Relaxed point defects in AgMg2InSe4 (Pmn21)

Each is one defect in a periodic cell, named by the atoms that it adds and removes. Nearby atoms may have rearranged, and its site needn't be the most stable one. Unless it was free, the lattice is the bulk crystal's, which may come from another functional.

Mg in place of one Se atom (Ag6In6Mg13Se23, charge -1, atomic moments summing to 0.6 μB), relaxed in r2SCAN:
48
Lattice="0 7.2986 -6.9513 8.5811 0 -6.9513 -8.5811 -7.2986 -6.9513" pbc="T T T"
Se 0.103 -1.205 -18.288
Ag 0.529 1.351 -17.32
Se 0.015 -6.122 -14.79
Se -1.951 -2.546 -14.786
Se 6.501 4.826 -14.812
Se 0.098 1.114 -14.7
Se -4.286 1.327 -14.717
Se 4.26 1.397 -14.687
Ag -4.084 -1.252 -13.954
Mg -2 2.327 -13.883
Mg 2.082 2.493 -13.866
Mg -2.061 -4.901 -13.818
In 0.184 -1.469 -13.493
Se 1.227 -3.837 -11.844
Mg -1.488 -0.298 -11.318
Se -2.267 2.22 -11.281
Se 2.266 2.351 -11.259
Se 6.535 2.442 -11.291
Se -2.144 -5.019 -11.189
Se -4.043 -1.261 -11.234
Se 4.586 -1.23 -11.222
Se 4.374 5.922 -11.176
Mg -6.367 -2.456 -10.627
In -4.307 -6.225 -10.394
In 4.443 1.237 -10.36
In -4.958 1.299 -10.382
Mg 2.161 4.812 -10.357
Mg 6.594 4.846 -10.38
Mg 2.737 -2.632 -10.293
Ag 0.049 1.867 -9.97
Mg -2.811 -2.993 -9.838
In -0.166 -1.163 -8.841
Se -6.371 -2.353 -8.093
Se 2.065 -2.396 -7.914
Se 4.36 1.291 -7.758
Se 2.22 4.811 -7.765
Se -2.1 -2.513 -7.515
Se 0.018 1.178 -7.462
Mg -6.486 -4.724 -7.153
In 0.054 6.028 -6.995
Ag 4.279 -1.242 -6.902
Ag -4.324 -1.124 -6.929
Mg -2.139 2.425 -6.924
Mg 2.19 2.366 -6.918
Se 0.184 -1.567 -4.555
Se 2.198 2.361 -4.329
Ag 0.006 0.799 -3.559
Mg -1.83 -2.506 -3.504

Mg in place of one Ag atom (Ag5In6Mg13Se24, charge +1), relaxed in r2SCAN:
48
Lattice="0 7.2986 -6.9513 8.5811 0 -6.9513 -8.5811 -7.2986 -6.9513" pbc="T T T"
Se 0.002 -1.265 -18.226
Mg -0.005 1.192 -17.411
Se -2.132 -2.461 -14.803
Se 2.143 -2.449 -14.8
Se -0.002 1.203 -14.802
Se -4.287 1.329 -14.77
Se 4.281 1.325 -14.775
Se 6.455 4.843 -14.784
Se 0.008 -6.073 -14.677
Mg -2.148 -4.883 -13.935
In 0.003 -1.297 -13.929
Ag -4.296 -1.185 -13.884
Mg -2.143 2.444 -13.921
Mg 2.141 2.441 -13.915
Se -2.126 -4.88 -11.31
Se 2.12 -4.879 -11.304
Se 0.001 -1.315 -11.335
Se 2.156 2.444 -11.342
Se 6.413 2.45 -11.328
Se -2.191 2.459 -11.347
Se -4.287 -1.232 -11.224
Se 4.295 -1.232 -11.213
Se 4.291 6.07 -11.222
In -4.319 -6.072 -10.413
Mg -6.412 -2.443 -10.42
Mg -2.136 -2.407 -10.433
Mg 2.146 -2.398 -10.433
In -4.266 1.229 -10.411
Ag -0.027 1.197 -10.4
In 4.279 1.251 -10.443
Mg 6.411 4.85 -10.429
Mg 2.144 4.858 -10.433
Se -2.103 -2.455 -7.867
Se 2.109 -2.458 -7.867
Se 4.284 1.328 -7.837
Se 2.121 4.843 -7.845
Se 0 1.217 -7.745
Mg -6.438 -4.866 -6.972
Mg -2.136 2.419 -6.955
Mg 2.137 2.42 -6.967
In 0 6.04 -6.989
Ag -4.257 -1.186 -6.915
In 0.006 -1.249 -6.942
Ag 4.276 -1.185 -6.937
Se 2.181 2.457 -4.38
Se 0.001 -1.333 -4.342
Mg -2.148 -2.427 -3.467
Ag -0.007 1.182 -3.453

In in place of one Se atom (Ag6In7Mg12Se23, charge +1), relaxed in r2SCAN:
48
Lattice="0 7.2986 -6.9513 8.5811 0 -6.9513 -8.5811 -7.2986 -6.9513" pbc="T T T"
Se 0.082 -1.34 -18.265
Ag -0.439 0.959 -17.179
Se 4.299 1.329 -14.868
Se -2.112 -2.454 -14.832
Se 2.198 -2.451 -14.784
Se -4.305 1.277 -14.751
Se 6.46 4.798 -14.767
Se -0.056 -6.142 -14.619
Se 0.019 1.206 -14.641
In 0.026 -1.293 -13.964
Mg -2.19 -4.851 -13.93
Mg 2.242 2.336 -13.87
Ag -4.27 -1.257 -13.754
Mg -2.14 2.408 -13.777
In 1.209 -4.604 -11.949
Se 6.514 2.464 -11.389
Se -2.219 -4.78 -11.342
Se 0.052 -1.549 -11.336
Se 2.197 2.337 -11.286
Se 4.385 -1.21 -11.198
Se -4.187 -1.033 -11.161
Se -2.036 2.387 -11.246
Se 4.323 5.989 -11.22
Se -6.332 -4.819 -11.124
In -4.627 1.678 -10.653
In 4.428 1.3 -10.452
Mg 6.497 4.846 -10.458
In -4.156 -6.179 -10.389
Mg -6.244 -2.242 -10.442
Ag 0.053 0.956 -10.363
Mg 2.183 4.756 -10.385
Mg -2.211 -2.346 -10.324
Mg 2.199 -1.522 -10.023
Mg -6.528 -4.928 -8.391
Se -2.1 -2.499 -7.766
Se 4.277 1.306 -7.825
Se 2.177 4.77 -7.797
Se 2.103 -2.494 -7.73
Se 0.06 1.14 -7.695
Mg -2.155 2.341 -7.038
In 0.026 5.931 -6.986
Ag 4.307 -1.199 -6.929
Ag -4.202 -1.078 -6.924
Mg 2.144 2.376 -6.857
In -0.014 -1.304 -6.804
Se 0.061 -1.337 -4.22
Mg -2.076 -2.531 -3.442
Ag -0.017 1.173 -3.397

In in place of one Se atom (Ag6In7Mg12Se23, charge +3), relaxed in r2SCAN:
48
Lattice="0 7.2986 -6.9513 8.5811 0 -6.9513 -8.5811 -7.2986 -6.9513" pbc="T T T"
Se 0.043 -1.234 -18.23
Ag -0.171 1.191 -17.197
Se -2.101 -2.513 -14.838
Se 2.186 -2.462 -14.83
Se -4.289 1.207 -14.839
Se 6.498 4.743 -14.769
Se -0.086 -6.161 -14.675
Se 4.304 1.258 -14.682
Se 0.023 1.167 -14.579
Mg -2.199 -4.927 -13.968
In 0.034 -1.382 -13.923
Ag -4.265 -1.293 -13.95
Mg -2.206 2.356 -13.917
Mg 2.174 2.335 -13.753
Se -2.116 -4.774 -11.378
Se 6.651 2.451 -11.439
Se -4.269 -1.126 -11.291
Se -2.289 2.448 -11.309
Se 4.302 5.962 -11.271
Se 0.159 -1.557 -11.237
Se 2.212 2.3 -11.19
Se 4.128 -1.237 -11.039
In 4.576 1.306 -10.556
In -4.106 -6.183 -10.471
In 1.737 -3.852 -10.515
Mg -6.377 -2.321 -10.458
Ag -0.176 1.116 -10.491
Mg 6.5 4.86 -10.473
Mg -2.185 -2.372 -10.371
In -4.323 1.237 -10.304
Mg 2.184 4.777 -10.33
Mg 2.101 -0.4 -9.507
Mg -6.526 -4.966 -8.259
Se 2.043 -2.569 -7.932
Se 4.211 1.194 -7.913
Se -2.232 -2.508 -7.8
Se 0.18 0.973 -7.804
Se 2.121 4.741 -7.765
Mg -2.015 2.319 -7.074
Ag 4.315 -1.313 -6.967
In 0.018 5.983 -6.934
In -0.101 -1.467 -6.828
Mg 2.169 2.371 -6.822
Ag -4.326 -1.224 -6.718
Se 0 -1.475 -4.273
Se 2.269 2.428 -4.193
Mg -2.231 -2.422 -3.407
Ag 0.06 1.025 -3.419

In in place of one Se atom (Ag6In7Mg12Se23, charge -1), relaxed in r2SCAN:
48
Lattice="0 7.2986 -6.9513 8.5811 0 -6.9513 -8.5811 -7.2986 -6.9513" pbc="T T T"
Se 0.036 -1.479 -18.308
Se 0.131 1.239 -14.855
Se 4.264 1.302 -14.879
Se -0.102 -6.237 -14.823
Se 6.404 4.768 -14.818
Se 2.127 -2.648 -14.707
Se -2.039 -2.438 -14.727
Se -4.309 1.343 -14.61
Mg -2.126 -4.853 -13.855
In 0.129 -1.195 -13.903
Mg -2.015 2.396 -13.908
Mg 2.221 2.458 -13.906
Ag -4.241 -1.225 -13.74
Ag 0.033 -6.18 -12.045
Se -1.971 2.407 -11.352
Se 6.352 2.535 -11.36
Se -2.292 -4.85 -11.274
Se 0.132 -1.465 -11.287
Se 2.161 2.373 -11.298
Se 4.311 -1.233 -11.198
Se -4.248 -1.149 -11.108
Se 4.318 6.104 -11.051
In -4.5 1.613 -10.773
Mg 2.167 4.805 -10.46
In 1.334 -4.631 -10.429
Mg -6.324 -2.413 -10.363
Mg -2.137 -2.389 -10.421
In 4.324 1.255 -10.426
In -4.365 -6.013 -10.262
Ag 0.034 0.994 -10.316
Mg 6.456 4.901 -10.337
Mg 2.281 -2.082 -9.894
Se 2.195 4.797 -7.868
Se -2.086 -2.46 -7.813
Se 4.309 1.374 -7.82
Se -0.004 1.213 -7.66
Se 2.257 -2.253 -7.362
Ag -4.351 -1.158 -6.991
Mg -2.237 2.348 -6.99
In 0.001 5.859 -7.036
Mg 2.152 2.413 -6.895
In -0.044 -1.241 -6.797
Mg -6.577 -5.069 -6.669
Ag 4.561 -1.01 -6.716
Se 2.141 2.472 -4.323
Se -0.014 -1.317 -4.204
Ag -0.096 1.255 -3.606
Mg -2.145 -2.527 -3.496

In in place of one Se atom (Ag6In7Mg12Se23, charge -3), relaxed in r2SCAN:
48
Lattice="0 7.2986 -6.9513 8.5811 0 -6.9513 -8.5811 -7.2986 -6.9513" pbc="T T T"
Se -0.129 -1.229 -18.284
Ag 0.006 1.291 -17.461
Se -2.146 -2.36 -14.946
Se 2.001 -2.375 -14.841
Se -0.007 1.378 -14.8
Se 4.271 1.361 -14.765
Se 6.451 4.853 -14.789
Se 0.018 -6.025 -14.696
Ag -4.291 -1.049 -14.039
Mg -2.215 2.375 -13.94
Mg -2.021 -4.636 -13.801
In -0.151 -1.057 -13.768
Mg 2.097 2.417 -13.765
Se 2.328 -4.811 -11.352
Se -1.442 -3.959 -11.381
Se -4.552 -1.253 -11.336
Se 6.502 2.339 -11.29
Se -2.186 2.421 -11.335
In 0.301 -1.821 -11.173
Se 2.005 2.105 -11.207
Se 4.157 5.712 -11.163
Se 4.537 -1.172 -11.108
In -3.847 -6.09 -10.89
Mg 1.982 4.633 -10.501
Mg 6.364 4.78 -10.526
Mg -6.637 -2.485 -10.427
In -4.284 1.156 -10.446
In 4.308 1.32 -10.343
Ag -0.957 0.416 -10.187
Mg 2.684 -2.591 -10.138
Mg -2.529 -2.085 -10.1
In -0.032 -1.258 -8.122
Se -4.3 -5.894 -7.992
Se 2.091 4.867 -7.883
Se 0.021 1.351 -7.692
Se 4.379 1.469 -7.718
Se -2.316 -2.446 -7.595
Se 2.261 -2.441 -7.633
Mg -6.356 -4.795 -7.024
In 0.001 6.085 -6.986
Mg -2.137 2.428 -6.901
Mg 2.142 2.506 -6.854
Ag -4.534 -1.128 -6.783
Ag 4.399 -0.992 -6.738
Se 0.065 -1.476 -4.612
Se 2.147 2.467 -4.345
Mg -1.904 -2.416 -3.473
Ag 0.169 0.871 -3.497

In in place of one Se atom (Ag6In7Mg12Se23, charge +2, atomic moments summing to 0.6 μB), loosely relaxed in r2SCAN:
48
Lattice="0 7.2986 -6.9513 8.5811 0 -6.9513 -8.5811 -7.2986 -6.9513" pbc="T T T"
Se 0.047 -1.257 -18.23
Ag -0.355 1.12 -17.178
Se -2.116 -2.507 -14.835
Se 2.183 -2.449 -14.819
Se -4.297 1.212 -14.817
Se 6.509 4.741 -14.781
Se -0.091 -6.153 -14.651
Se 4.348 1.238 -14.732
Se 0.024 1.153 -14.569
Mg -2.224 -4.925 -13.966
In 0.024 -1.378 -13.902
Mg -2.186 2.358 -13.87
Ag -4.262 -1.284 -13.836
Mg 2.244 2.274 -13.775
Se 6.65 2.479 -11.455
Se -2.223 -4.759 -11.393
Se -2.159 2.445 -11.301
Se 4.297 5.971 -11.266
Se 0.162 -1.564 -11.249
Se -4.242 -1.041 -11.219
Se 2.24 2.307 -11.212
Se 4.192 -1.226 -11.059
In 4.591 1.297 -10.581
In -4.16 -6.173 -10.453
Ag -0.097 1.054 -10.502
Mg 6.496 4.868 -10.466
In 1.511 -4.085 -10.438
Mg -6.321 -2.263 -10.447
Mg -2.194 -2.327 -10.384
In -4.477 1.49 -10.44
Mg 2.184 4.765 -10.337
Mg 2.138 -0.5 -9.551
Mg -6.532 -4.944 -8.241
Se 2.07 -2.6 -7.928
Se 4.21 1.194 -7.927
Se -2.192 -2.528 -7.808
Se 0.2 0.965 -7.796
Se 2.138 4.75 -7.766
Mg -2.023 2.293 -7.104
Ag 4.317 -1.315 -6.972
In 0.019 5.974 -6.934
In -0.062 -1.483 -6.831
Ag -4.285 -1.213 -6.752
Mg 2.172 2.372 -6.825
Se 0.033 -1.424 -4.269
Se 2.239 2.468 -4.183
Mg -2.178 -2.451 -3.436
Ag 0.046 1.072 -3.401

In in place of one Se atom (Ag6In7Mg12Se23, charge -2, atomic moments summing to 0.6 μB), relaxed in r2SCAN:
48
Lattice="0 7.2986 -6.9513 8.5811 0 -6.9513 -8.5811 -7.2986 -6.9513" pbc="T T T"
Se 0.052 -1.533 -18.312
Se 0.155 1.393 -15.055
Se 4.265 1.314 -14.899
Se -0.088 -6.238 -14.821
Se -2.076 -2.503 -14.75
Se 6.408 4.774 -14.826
Se 2.094 -2.676 -14.684
Se -4.279 1.327 -14.58
Mg 2.207 2.476 -13.963
Mg -2.133 -4.874 -13.864
Mg -1.962 2.407 -13.936
In 0.074 -1.082 -13.827
Ag -4.211 -1.247 -13.723
Ag 0.065 -6.231 -12.02
Se -1.992 2.436 -11.373
Se 6.355 2.527 -11.384
Se -2.269 -4.885 -11.276
Se 2.157 2.382 -11.334
Se 4.315 -1.209 -11.197
Se 0.108 -1.441 -11.103
Se -4.242 -1.243 -11.086
Se 4.33 6.1 -11.044
In -4.529 1.536 -10.836
In 1.362 -4.568 -10.49
Mg 2.174 4.804 -10.481
Mg -2.124 -2.437 -10.354
In 4.317 1.273 -10.436
Mg -6.321 -2.465 -10.305
Ag -0.003 1.061 -10.32
Mg 6.457 4.874 -10.326
In -4.345 -6.011 -10.233
Mg 2.299 -2.081 -9.894
Se 2.203 4.796 -7.882
Se -2.143 -2.43 -7.753
Se 4.294 1.353 -7.825
Se 0.001 1.231 -7.647
Se 2.272 -2.237 -7.357
Ag -4.436 -1.142 -6.994
Mg -2.241 2.349 -7.01
In 0.013 5.859 -7.038
Mg 2.16 2.422 -6.892
In -0.046 -1.245 -6.828
Ag 4.578 -1.006 -6.696
Mg -6.558 -5.056 -6.633
Se 2.148 2.44 -4.324
Se -0.007 -1.322 -4.222
Ag -0.098 1.248 -3.597
Mg -2.151 -2.512 -3.508

In in place of one Se atom (Ag6In7Mg12Se23, charge -4, atomic moments summing to 0.6 μB), relaxed in r2SCAN:
48
Lattice="0 7.2986 -6.9513 8.5811 0 -6.9513 -8.5811 -7.2986 -6.9513" pbc="T T T"
Se -0.164 -1.197 -18.294
Se 2.653 2.363 -18.255
Ag 0.298 1.345 -17.477
Se -2.127 -2.376 -14.928
Se 6.457 4.872 -14.873
Se 2.001 -2.436 -14.84
Se 0.016 1.319 -14.836
Se 0.033 -6.009 -14.647
Se 4.223 1.403 -14.618
Ag -4.325 -1.085 -14.12
Mg -2.181 2.356 -13.975
Mg -2.03 -4.626 -13.744
In -0.109 -1.095 -13.679
Mg 2.056 2.397 -13.727
Se -4.683 -1.489 -11.504
Se -1.934 2.536 -11.455
Se -1.35 -3.992 -11.346
Se 6.473 2.406 -11.272
Se 1.97 2.168 -11.166
Se 4.164 5.799 -11.196
Se 4.497 -1.133 -11.093
In 0.306 -1.778 -11.029
In -3.919 -5.971 -10.949
Mg 1.987 4.696 -10.627
Mg 6.338 4.838 -10.492
Mg -6.71 -2.535 -10.434
In -3.901 0.881 -10.374
In 4.277 1.368 -10.352
Mg -2.589 -2.069 -10.209
Mg 2.697 -2.676 -10.141
Ag -1.14 0.305 -10.064
Se -4.286 -5.913 -8.042
Se 2.019 4.879 -8.006
Se -2.409 -2.482 -7.678
Se -0.046 1.383 -7.735
Se 4.362 1.489 -7.72
Se 2.237 -2.467 -7.624
In -0.104 -1.245 -7.62
In -0.022 6.088 -6.987
Mg -6.287 -4.817 -6.935
Mg -2.196 2.47 -6.885
Mg 2.103 2.541 -6.919
Ag -4.555 -1.112 -6.789
Ag 4.409 -1.02 -6.813
Se 0.05 -1.322 -4.701
Se 2.018 2.431 -4.413
Mg -1.928 -2.398 -3.599
Ag 0.066 0.964 -3.411

In in place of one Ag atom (Ag5In7Mg12Se24, charge +2), relaxed in r2SCAN:
48
Lattice="0 7.2986 -6.9513 8.5811 0 -6.9513 -8.5811 -7.2986 -6.9513" pbc="T T T"
Se 0.003 -1.296 -18.244
In -0.008 1.194 -17.407
Se -2.15 -2.459 -14.797
Se 2.174 -2.444 -14.784
Se 0.004 1.201 -14.765
Se -4.289 1.32 -14.761
Se 4.294 1.319 -14.76
Se 6.444 4.838 -14.769
Se 0.011 -6.067 -14.689
Mg -2.151 -4.897 -13.998
In 0.005 -1.363 -13.929
Ag -4.314 -1.186 -13.887
Mg -2.181 2.483 -13.92
Mg 2.193 2.484 -13.905
Se -2.203 2.466 -11.356
Se -2.161 -4.873 -11.325
Se 2.154 -4.865 -11.307
Se 0.001 -1.29 -11.349
Se 2.15 2.43 -11.349
Se 6.421 2.452 -11.322
Se -4.279 -1.249 -11.237
Se 4.301 -1.238 -11.205
Se 4.275 6.057 -11.241
In -4.382 -6.119 -10.388
Mg -6.372 -2.458 -10.392
Mg -2.117 -2.365 -10.415
Mg 2.138 -2.335 -10.409
In -4.214 1.185 -10.376
Ag -0.038 1.217 -10.398
In 4.28 1.25 -10.449
Mg 2.134 4.839 -10.438
Mg 6.364 4.834 -10.413
Se -2.095 -2.439 -7.866
Se 2.103 -2.438 -7.861
Se -0.002 1.219 -7.753
Se 4.275 1.327 -7.844
Se 2.129 4.835 -7.847
In 0.002 6.04 -7.068
Mg -6.443 -4.871 -7.013
Ag 4.273 -1.174 -6.951
Mg 2.13 2.41 -6.977
Ag -4.23 -1.179 -6.889
In 0.006 -1.232 -6.922
Mg -2.121 2.417 -6.942
Se 2.18 2.464 -4.387
Se -0.001 -1.336 -4.33
Mg -2.147 -2.423 -3.451
Ag -0.007 1.175 -3.469

In in place of one Ag atom (Ag5In7Mg12Se24, charge +1, atomic moments summing to 0.7 μB), relaxed in r2SCAN:
48
Lattice="0 7.2986 -6.9513 8.5811 0 -6.9513 -8.5811 -7.2986 -6.9513" pbc="T T T"
Se -0.001 -1.427 -18.281
In -0.007 1.226 -17.477
Se -2.132 -2.447 -14.811
Se 2.149 -2.434 -14.807
Se -4.286 1.316 -14.79
Se 4.302 1.328 -14.771
Se 6.442 4.839 -14.797
Se 0.003 1.199 -14.678
Se 0.005 -6.074 -14.618
Mg -2.179 -4.873 -13.976
In 0.005 -1.315 -13.905
Ag -4.302 -1.186 -13.879
Mg -2.164 2.449 -13.904
Mg 2.172 2.449 -13.903
Se -2.323 -4.794 -11.373
Se 2.309 -4.774 -11.36
Se -0.002 -1.357 -11.312
Se 2.161 2.434 -11.342
Se 6.413 2.437 -11.318
Se -2.116 2.461 -11.336
Se -4.291 -1.205 -11.226
Se 4.31 -1.224 -11.218
Se 4.279 6.058 -11.233
In -4.402 -6.09 -10.426
Mg -6.385 -2.461 -10.417
Mg -2.166 -2.381 -10.414
Mg 2.172 -2.355 -10.406
In -4.189 1.246 -10.403
Ag 0.009 1.156 -10.399
In 4.281 1.249 -10.448
Mg 2.142 4.842 -10.448
Mg 6.38 4.827 -10.426
Se -2.105 -2.456 -7.856
Se 2.135 4.838 -7.867
Se 2.107 -2.452 -7.85
Se 4.261 1.324 -7.847
Se -0.003 1.214 -7.749
Mg -6.412 -4.853 -7.004
Mg 2.124 2.424 -6.965
In 0.003 6.01 -7.02
Ag -4.251 -1.178 -6.912
In 0.002 -1.246 -6.928
Ag 4.278 -1.175 -6.941
Mg -2.125 2.425 -6.942
Se 2.108 2.448 -4.377
Se 0.004 -1.325 -4.33
Mg -2.143 -2.427 -3.47
Ag -0.037 1.166 -3.394

In in place of one Mg atom (Ag6In7Mg11Se24, charge -1), relaxed in r2SCAN:
48
Lattice="0 7.2986 -6.9513 8.5811 0 -6.9513 -8.5811 -7.2986 -6.9513" pbc="T T T"
Se -0.032 -1.352 -18.346
Se 2.181 2.284 -18.071
Ag -0.062 1.119 -17.218
Se 2.28 -1.363 -15.363
Se -2.047 -2.451 -14.793
Se 6.426 4.779 -14.804
Se -0.044 -6.161 -14.741
Se -0.154 1.321 -14.567
Se 4.401 1.397 -14.62
In 0.115 -1.236 -13.993
Ag -4.261 -1.12 -14.023
Mg -2.115 -4.909 -13.949
Mg 2.114 2.357 -13.941
Mg -2.301 2.448 -13.832
Se -2.18 -4.917 -11.359
Se 0.105 -1.409 -11.364
Se -4.133 -1.285 -11.354
Se -2.263 2.359 -11.265
Se 2.156 2.393 -11.333
Se 6.411 2.437 -11.286
Se 4.299 -1.302 -11.169
Se 4.29 6.065 -11.164
Mg -6.375 -2.395 -10.697
Mg -2.058 -2.502 -10.486
Ag -0.057 1.103 -10.457
In 4.279 1.201 -10.455
In -4.309 -6.033 -10.381
Mg 2.178 -2.573 -10.379
Mg 2.156 4.809 -10.433
Mg 6.454 4.862 -10.418
In -4.34 1.064 -10.238
Se -2.118 -2.461 -7.89
Se 2.119 4.802 -7.857
Se -4.453 -5.878 -7.811
Se 2.149 -2.486 -7.806
Se 0.044 1.159 -7.762
Se 4.298 1.299 -7.849
In 0.008 -1.32 -6.956
Mg 2.161 2.388 -6.971
In -0.047 6.014 -7.026
In -6.69 -4.206 -6.939
Ag 4.305 -1.191 -6.872
Mg -2.02 2.425 -6.898
Ag -4.215 -1.203 -6.834
Se -0.012 -1.411 -4.355
Se 2.141 2.416 -4.396
Mg -2.151 -2.54 -3.463
Ag -0.037 1.105 -3.457

In in place of one Mg atom (Ag12In13Mg23Se48, charge +1), relaxed in r2SCAN:
96
Lattice="8.5811 7.2986 -6.9513 -8.5811 7.2986 -6.9513 0 14.5973 6.9513" pbc="T T T"
Se 0.006 13.272 -11.31
Mg -2.152 12.176 -10.439
Mg 2.148 12.157 -10.427
Ag -0.054 15.767 -10.383
Se -2.114 12.133 -7.864
Se 2.123 12.128 -7.857
Se -2.119 19.43 -7.854
Se 2.12 19.427 -7.861
Se -4.285 8.58 -7.849
Se 4.299 8.622 -7.838
Se -4.293 15.925 -7.839
Se 4.286 15.921 -7.829
Se -0.008 8.507 -7.75
Se 0.003 15.806 -7.742
Se 0.002 23.104 -7.747
In -6.439 9.744 -6.961
Mg -2.117 9.74 -6.953
Mg 2.141 9.714 -6.966
Mg 6.416 9.746 -6.951
In 0.009 13.331 -6.956
Mg -2.14 17.02 -6.961
In -0.001 20.63 -6.96
Ag -4.232 13.44 -6.909
Ag 4.285 13.403 -6.926
Mg 2.134 17.022 -6.944
In 0.015 27.864 -6.95
Se 0.001 5.973 -4.359
Se -2.173 9.771 -4.386
Se 2.167 9.763 -4.39
Se 6.409 9.77 -4.387
Se 0.001 13.265 -4.358
Se -6.414 17.048 -4.385
Se -2.167 17.054 -4.386
Se 2.167 17.054 -4.374
Se 6.41 17.052 -4.384
Se 0.004 20.565 -4.359
Se -2.163 24.359 -4.384
Se 2.166 24.355 -4.388
Se -4.296 6.077 -4.267
Se 4.297 6.094 -4.266
Se -6.431 9.749 -4.348
Se -4.285 13.388 -4.266
Se 4.29 13.385 -4.271
Se -4.289 20.67 -4.268
Se 4.29 20.678 -4.272
In -4.297 23.155 -3.566
Mg -2.146 4.869 -3.5
Mg 2.158 4.881 -3.535
In -4.244 8.533 -3.466
Ag 0 8.489 -3.47
In 4.284 8.573 -3.489
Mg -6.423 12.22 -3.471
Mg -2.147 12.185 -3.474
Mg 2.154 12.175 -3.485
Mg 6.417 12.177 -3.473
Ag -0.004 15.778 -3.456
In -4.287 15.869 -3.484
In 4.29 15.859 -3.481
Mg -6.437 19.459 -3.502
Mg -2.139 19.462 -3.49
Mg 2.152 19.469 -3.487
Mg 6.427 19.466 -3.498
Ag 0.004 23.074 -3.461
In 4.284 23.151 -3.493
Se -2.118 4.84 -0.919
Se 2.14 4.894 -0.908
Se -2.12 12.136 -0.904
Se 2.124 12.138 -0.908
Se -4.287 15.915 -0.884
Se 4.293 15.922 -0.876
Se -6.445 19.421 -0.919
Se -2.115 19.432 -0.911
Se 2.126 19.434 -0.905
Se 6.457 19.445 -0.911
Se -0.007 1.192 -0.827
Se 0.005 8.517 -0.808
Se -0.003 15.806 -0.794
In -0.051 6.071 0.019
Mg -2.139 9.73 -0.007
Mg 2.146 9.733 -0.008
In 0.002 13.333 -0.014
Ag -4.29 13.404 0.02
Ag 4.293 13.405 0.017
Mg -6.436 17.002 -0.013
Mg -2.14 17.015 -0.015
Mg 2.136 17.017 -0.027
Mg 6.445 17.018 -0.02
In 0.005 20.628 -0.015
Ag -4.281 20.65 0.037
Ag 4.284 20.709 0.024
Se -0.005 5.967 2.605
Se -0.001 13.263 2.591
Se -2.18 17.059 2.565
Se 2.156 17.061 2.565
Ag -0.015 15.779 3.437
Ag -0.006 8.491 3.499

Mg in place of one In atom (Ag12In11Mg25Se48, charge -1), relaxed in r2SCAN:
96
Lattice="8.5811 7.2986 -6.9513 -8.5811 7.2986 -6.9513 0 14.5973 6.9513" pbc="T T T"
Se 0.001 13.261 -11.304
Mg -2.159 12.178 -10.429
Mg 2.161 12.176 -10.429
Ag -0.003 15.79 -10.417
Se -2.126 19.427 -7.858
Se 2.127 19.428 -7.858
Se -4.292 8.613 -7.823
Se 4.292 8.612 -7.823
Se -2.131 12.142 -7.849
Se 2.135 12.142 -7.849
Se -4.298 15.917 -7.824
Se 4.297 15.915 -7.824
Se 0.001 23.106 -7.75
Se 0.001 8.509 -7.745
Se 0.001 15.805 -7.744
Mg -2.144 9.724 -6.959
Mg 2.146 9.724 -6.957
Mg -6.436 9.78 -6.975
Mg 6.438 9.777 -6.977
In 0.002 13.325 -6.962
Mg -2.147 17.014 -6.964
Mg 2.148 17.015 -6.963
In 0.001 20.622 -6.984
In 0.002 27.944 -6.958
Ag -4.361 13.374 -6.94
Ag 4.368 13.373 -6.941
Se 2.162 9.749 -4.38
Se -6.405 9.756 -4.383
Se -2.164 9.752 -4.382
Se 6.404 9.758 -4.385
Se 0.001 13.259 -4.354
Se -6.416 17.058 -4.384
Se -2.174 17.056 -4.382
Se 2.173 17.053 -4.38
Se 6.413 17.062 -4.386
Se 0.001 20.565 -4.372
Se -2.176 24.359 -4.378
Se 2.175 24.356 -4.377
Se 0.001 5.972 -4.347
Se -4.282 6.084 -4.264
Se 4.283 6.084 -4.263
Se -4.296 13.375 -4.263
Se 4.296 13.374 -4.264
Se -4.292 20.688 -4.259
Se 4.291 20.687 -4.259
In -4.291 8.563 -3.476
In 4.291 8.563 -3.476
Mg -6.476 12.186 -3.501
Mg -2.157 12.164 -3.481
Mg 2.158 12.162 -3.481
Mg 6.477 12.186 -3.501
Ag -0.003 15.778 -3.457
In -4.302 15.851 -3.496
In 4.301 15.85 -3.495
Mg -6.43 19.463 -3.484
Mg -2.148 19.471 -3.49
Mg 2.149 19.469 -3.49
Mg 6.43 19.465 -3.483
Ag -0.003 23.078 -3.458
In -4.301 23.167 -3.472
In 4.301 23.166 -3.472
Mg -2.147 4.874 -3.423
Mg 2.148 4.874 -3.422
Ag -0.005 8.482 -3.372
Se -2.063 4.842 -0.9
Se 2.068 4.844 -0.9
Se -2.132 12.139 -0.9
Se 2.133 12.139 -0.9
Se -4.294 15.927 -0.885
Se 4.294 15.927 -0.885
Se -6.463 19.431 -0.903
Se -2.112 19.432 -0.912
Se 2.115 19.432 -0.912
Se 6.466 19.43 -0.902
Se 0.002 1.22 -0.782
Se 0.001 15.805 -0.79
Se 0 8.489 -0.746
Mg 0.001 6.048 0
Mg -2.097 9.7 -0.03
Mg 2.095 9.7 -0.028
In 0.001 13.32 -0.015
Ag -4.297 13.412 0.028
Ag 4.298 13.412 0.027
Mg -6.445 17.017 -0.006
Mg -2.14 17.021 -0.011
Mg 2.141 17.021 -0.009
Mg 6.446 17.016 -0.007
In 0.001 20.632 0.013
Ag -4.286 20.701 0.03
Ag 4.29 20.699 0.03
Se 0 5.945 2.563
Se 0.001 13.268 2.594
Se -2.169 17.066 2.565
Se 2.168 17.065 2.567
Ag -0.006 8.426 3.466
Ag -0.003 15.788 3.507
